Relaxed structures from a DFT study of these cases:
- Ge in place of one Cu atom 1.0 Å below the Al-terminated θ-CuAl2(001) surface
- Ge in place of one Cu atom 3.5 Å below the Al-terminated θ-CuAl2(001) surface

They can include metastable forms, forms that only their symmetry keeps from distorting, and reference structures, such as a clean host or a free molecule. Many lattices were held, and may come from another functional. Learned potentials proposed many of the starting structures, and made any amorphous part.

A slab (48 Al, 19 Cu and 1 Ge atoms), relaxed in rev-vdW-DF2 with the first 24 atoms held:
68
Lattice="8.5418 0 0 0 8.5418 0 0 0 25.7" pbc="T T F"
Al 2.135 0.783 5.5
Al 5.054 2.135 5.5
Al 7.758 2.135 5.5
Al 2.135 3.488 5.5
Al 6.406 5.054 5.5
Al 0.783 6.406 5.5
Al 3.488 6.406 5.5
Al 6.406 7.758 5.5
Cu 0 0 6.717
Cu 4.271 0 6.717
Cu 0 4.271 6.717
Cu 4.271 4.271 6.717
Al 6.406 0.783 7.934
Al 0.783 2.135 7.934
Al 3.488 2.135 7.934
Al 6.406 3.488 7.934
Al 2.135 5.054 7.934
Al 5.054 6.406 7.934
Al 7.758 6.406 7.934
Al 2.135 7.758 7.934
Cu 0 0 9.15
Cu 4.271 0 9.15
Cu 0 4.271 9.15
Cu 4.271 4.271 9.15
Al 2.127 0.789 10.36
Al 5.06 2.142 10.36
Al 7.775 2.137 10.356
Al 2.133 3.505 10.356
Al 6.408 5.037 10.356
Al 0.766 6.404 10.356
Al 3.481 6.399 10.359
Al 6.413 7.752 10.359
Cu 4.27 -0.001 11.528
Cu 0 4.27 11.588
Cu 4.27 4.271 11.553
Cu 8.541 8.541 11.553
Al 6.419 0.81 12.735
Al 3.457 2.148 12.735
Al 5.082 6.391 12.736
Al 2.12 7.729 12.735
Al 0.742 2.136 12.778
Al 6.407 3.526 12.776
Al 2.132 5.012 12.78
Al 7.798 6.403 12.778
Cu 4.268 8.541 13.879
Cu 4.268 4.269 13.991
Cu 8.541 8.539 13.992
Cu 8.539 4.269 14.065
Al 2.138 0.78 15.101
Al 5.053 2.129 15.1
Al 3.487 6.409 15.1
Al 6.399 7.758 15.1
Al 7.791 2.157 15.219
Al 2.107 3.52 15.225
Al 6.427 5.02 15.217
Al 0.748 6.378 15.224
Cu 4.269 0 16.306
Cu 4.269 4.269 16.496
Cu 8.539 8.536 16.497
Al 6.348 0.657 17.486
Al 0.958 2.081 17.509
Al 3.612 2.078 17.486
Al 6.36 3.308 17.504
Al 2.186 5.238 17.508
Al 7.565 6.45 17.506
Al 4.914 6.462 17.492
Al 2.191 7.891 17.491
Ge 0.003 4.271 18.511

A slab (48 Al, 19 Cu and 1 Ge atoms), relaxed in rev-vdW-DF2 with the first 24 atoms held:
68
Lattice="8.5418 0 0 0 8.5418 0 0 0 25.7" pbc="T T F"
Al 2.135 0.783 5.5
Al 5.054 2.135 5.5
Al 7.758 2.135 5.5
Al 2.135 3.488 5.5
Al 6.406 5.054 5.5
Al 0.783 6.406 5.5
Al 3.488 6.406 5.5
Al 6.406 7.758 5.5
Cu 0 0 6.717
Cu 4.271 0 6.717
Cu 0 4.271 6.717
Cu 4.271 4.271 6.717
Al 6.406 0.783 7.934
Al 0.783 2.135 7.934
Al 3.488 2.135 7.934
Al 6.406 3.488 7.934
Al 2.135 5.054 7.934
Al 5.054 6.406 7.934
Al 7.758 6.406 7.934
Al 2.135 7.758 7.934
Cu 0 0 9.15
Cu 4.271 0 9.15
Cu 0 4.271 9.15
Cu 4.271 4.271 9.15
Al 2.128 0.79 10.36
Al 5.061 2.143 10.36
Al 7.776 2.14 10.357
Al 2.131 3.505 10.357
Al 6.41 5.037 10.357
Al 0.766 6.403 10.356
Al 3.48 6.4 10.36
Al 6.413 7.752 10.361
Cu 4.27 0.001 11.528
Cu -0.001 0.001 11.554
Cu 0 4.272 11.589
Cu 4.27 4.272 11.554
Al 6.419 0.815 12.734
Al 3.457 2.15 12.735
Al 5.084 6.396 12.734
Al 2.122 7.731 12.735
Al 0.743 2.141 12.779
Al 6.409 3.529 12.779
Al 2.131 5.016 12.78
Al 7.799 6.404 12.779
Cu 4.271 0.004 13.88
Cu 0 0.001 13.991
Cu 4.268 4.273 13.991
Cu 8.541 4.274 14.071
Al 2.139 0.782 15.103
Al 5.05 2.136 15.103
Al 3.492 6.415 15.104
Al 6.401 7.765 15.104
Al 7.789 2.157 15.21
Al 2.111 3.523 15.218
Al 6.422 5.027 15.209
Al 0.755 6.389 15.215
Cu 4.273 0.006 16.31
Cu 0 -0.001 16.499
Cu 4.266 4.274 16.5
Al 6.356 0.671 17.485
Al 0.948 2.11 17.501
Al 3.608 2.084 17.488
Al 6.381 3.328 17.499
Al 2.164 5.246 17.504
Al 7.576 6.435 17.499
Al 4.918 6.466 17.495
Al 2.195 7.906 17.499
Ge 0.006 4.279 18.58

A slab (48 Al, 19 Cu and 1 Ge atoms), relaxed in rev-vdW-DF2 with the first 24 atoms held:
68
Lattice="8.5418 0 0 0 8.5418 0 0 0 25.7" pbc="T T F"
Al 2.135 0.783 5.5
Al 5.054 2.135 5.5
Al 7.758 2.135 5.5
Al 2.135 3.488 5.5
Al 6.406 5.054 5.5
Al 0.783 6.406 5.5
Al 3.488 6.406 5.5
Al 6.406 7.758 5.5
Cu 0 0 6.717
Cu 4.271 0 6.717
Cu 0 4.271 6.717
Cu 4.271 4.271 6.717
Al 6.406 0.783 7.934
Al 0.783 2.135 7.934
Al 3.488 2.135 7.934
Al 6.406 3.488 7.934
Al 2.135 5.054 7.934
Al 5.054 6.406 7.934
Al 7.758 6.406 7.934
Al 2.135 7.758 7.934
Cu 0 0 9.15
Cu 4.271 0 9.15
Cu 0 4.271 9.15
Cu 4.271 4.271 9.15
Al 2.127 0.791 10.36
Al 5.059 2.145 10.361
Al 7.775 2.14 10.356
Al 2.132 3.507 10.357
Al 6.409 5.04 10.355
Al 0.765 6.405 10.356
Al 3.481 6.4 10.36
Al 6.414 7.754 10.362
Cu 4.27 0.003 11.525
Cu 0 0.003 11.556
Cu 4.27 4.274 11.555
Cu 8.541 4.274 11.588
Al 6.42 0.823 12.73
Al 3.451 2.155 12.731
Al 5.088 6.397 12.731
Al 2.12 7.727 12.732
Al 0.74 2.145 12.781
Al 6.41 3.535 12.782
Al 2.129 5.017 12.78
Al 7.799 6.407 12.781
Cu 4.27 0.006 13.871
Cu 8.541 0.006 13.993
Cu 4.269 4.278 13.993
Cu 8.54 4.278 14.066
Al 2.141 0.795 15.089
Al 5.055 2.137 15.09
Al 3.482 6.422 15.09
Al 6.397 7.764 15.091
Al 7.796 2.173 15.236
Al 2.102 3.538 15.239
Al 6.435 5.024 15.238
Al 0.738 6.383 15.243
Cu 4.269 0.011 16.292
Cu 8.541 0.012 16.495
Cu 4.269 4.282 16.494
Al 6.342 0.647 17.488
Al 0.995 2.074 17.504
Al 3.64 2.084 17.492
Al 6.327 3.29 17.507
Al 2.215 5.284 17.509
Al 4.893 6.482 17.494
Al 7.537 6.502 17.512
Al 2.198 7.929 17.494
Ge -0.001 4.288 18.391

A slab (48 Al, 19 Cu and 1 Ge atoms), relaxed in rev-vdW-DF2 with the first 24 atoms held:
68
Lattice="8.5418 0 0 0 8.5418 0 0 0 25.7" pbc="T T F"
Al 2.135 0.783 5.5
Al 5.054 2.135 5.5
Al 7.758 2.135 5.5
Al 2.135 3.488 5.5
Al 6.406 5.054 5.5
Al 0.783 6.406 5.5
Al 3.488 6.406 5.5
Al 6.406 7.758 5.5
Cu 0 0 6.717
Cu 4.271 0 6.717
Cu 0 4.271 6.717
Cu 4.271 4.271 6.717
Al 6.406 0.783 7.934
Al 0.783 2.135 7.934
Al 3.488 2.135 7.934
Al 6.406 3.488 7.934
Al 2.135 5.054 7.934
Al 5.054 6.406 7.934
Al 7.758 6.406 7.934
Al 2.135 7.758 7.934
Cu 0 0 9.15
Cu 4.271 0 9.15
Cu 0 4.271 9.15
Cu 4.271 4.271 9.15
Al 2.126 0.784 10.372
Al 5.042 2.14 10.353
Al 7.758 2.126 10.372
Al 2.14 3.501 10.353
Al 6.402 5.042 10.353
Al 0.785 6.417 10.372
Al 3.5 6.402 10.353
Al 6.416 7.758 10.372
Cu 0 0.001 11.629
Cu 4.27 0 11.561
Cu 0 4.272 11.561
Cu 4.272 4.271 11.57
Al 6.329 0.833 12.711
Al 0.833 2.213 12.712
Al 7.709 6.331 12.712
Al 2.212 7.71 12.712
Al 3.492 2.126 12.771
Al 6.417 3.493 12.772
Al 2.126 5.051 12.771
Al 5.049 6.417 12.772
Cu 4.27 0.001 14.028
Cu 0 4.273 14.027
Cu 4.271 4.272 13.984
Ge 8.541 0.002 14.116
Al 5.066 2.132 15.184
Al 2.131 3.476 15.185
Al 6.411 5.068 15.184
Al 3.474 6.411 15.184
Al 2.238 0.805 15.33
Al 7.737 2.24 15.329
Al 0.804 6.306 15.329
Al 6.303 7.738 15.329
Cu 4.271 4.272 16.447
Cu 4.27 0.001 16.598
Cu 0 4.273 16.598
Cu 0 0.001 16.727
Al 6.387 0.927 17.528
Al 0.925 2.157 17.529
Al 7.616 6.388 17.528
Al 2.155 7.615 17.528
Al 3.582 2.182 17.562
Al 6.361 3.584 17.562
Al 2.181 4.958 17.563
Al 4.958 6.361 17.562
